Crystal record: Sr4Ir2O9 (P-3m1)

This crystal was built from Ba4Ir2O9 (P-3m1; itself a constructed crystal) by replacing Ba by Sr.

VASP relaxed the cell in r2SCAN, with PBE PAW potentials (O, Sr_sv, Ir), a 520 eV cutoff, Gaussian smearing of 0.1 eV. A copy was also relaxed with PBEsol (VASP) and the machine-learned potential MACE-MPA-0.

Computing times, on virtual CPUs of a shared AMD EPYC server
Method | k-points | One run
r2SCAN (VASP) | 7×7×4 | not given
r2SCAN (GPAW) | 7×7×4 | 13 min on 8 CPUs
PBEsol (VASP) | 7×7×4 | not given
v2-sregTM (VASP) | 7×7×4 | not given
HSE06 (VASP) | 4×4×2 | not given
MACE-MPA-0 | n/a | under 1 s on 1 CPU
One run is the wall time to compute the 15-atom cell from scratch, at fixed geometry with those k-points, plus any analysis of its bands, orbitals and charges, which differs between methods.

A machine-learned potential finds that this structure, once disturbed, distorts and gains at least 35 meV per atom. The density of states is a broadened average over interpolated bands, and can be 20% or more from the value at the Fermi level itself. Bulk Sr4Ir2O9 was computed with parallel spins. At its relaxed geometry under PBEsol, one antiparallel start ends about 80 meV per magnetic atom higher, and no other order was tried.

Property | r2SCAN | PBEsol | MACE-MPA-0
Formation energy (eV/atom) | −2.088 | −1.951 | −2.009
Spin moment per atom (μB) | 0.27 | 0.26 | n/a
Volume per atom (Å³) | 14.59 | 14.38 | 15.00
Bulk modulus (GPa) | n/a | n/a | 90
Density of states within 0.4 eV of E_F (states/eV per atom) | 0.26 | 0.46 | n/a

It has no band gap in r2SCAN, and the states at the Fermi level are mainly Ir d and O p.

At 0 K, MACE-MPA-0 finds it unstable, with imaginary vibration at the zone centre (down to 173i cm⁻¹).

data_Sr4Ir2O9
_symmetry_space_group_name_H-M 'P-3m1'
_symmetry_Int_Tables_number 164
_cell_length_a 5.705
_cell_length_b 5.705
_cell_length_c 7.766
_cell_angle_alpha 90
_cell_angle_beta 90
_cell_angle_gamma 120
loop_
_atom_site_label
_atom_site_fract_x
_atom_site_fract_y
_atom_site_fract_z
O1 0 0.5 0
O2 0.3464 0.1732 0.2884
Sr1 0 0 0
Sr2 0 0 0.5
Sr3 0.3333 0.6667 0.2687
Ir1 0.6667 0.3333 0.1526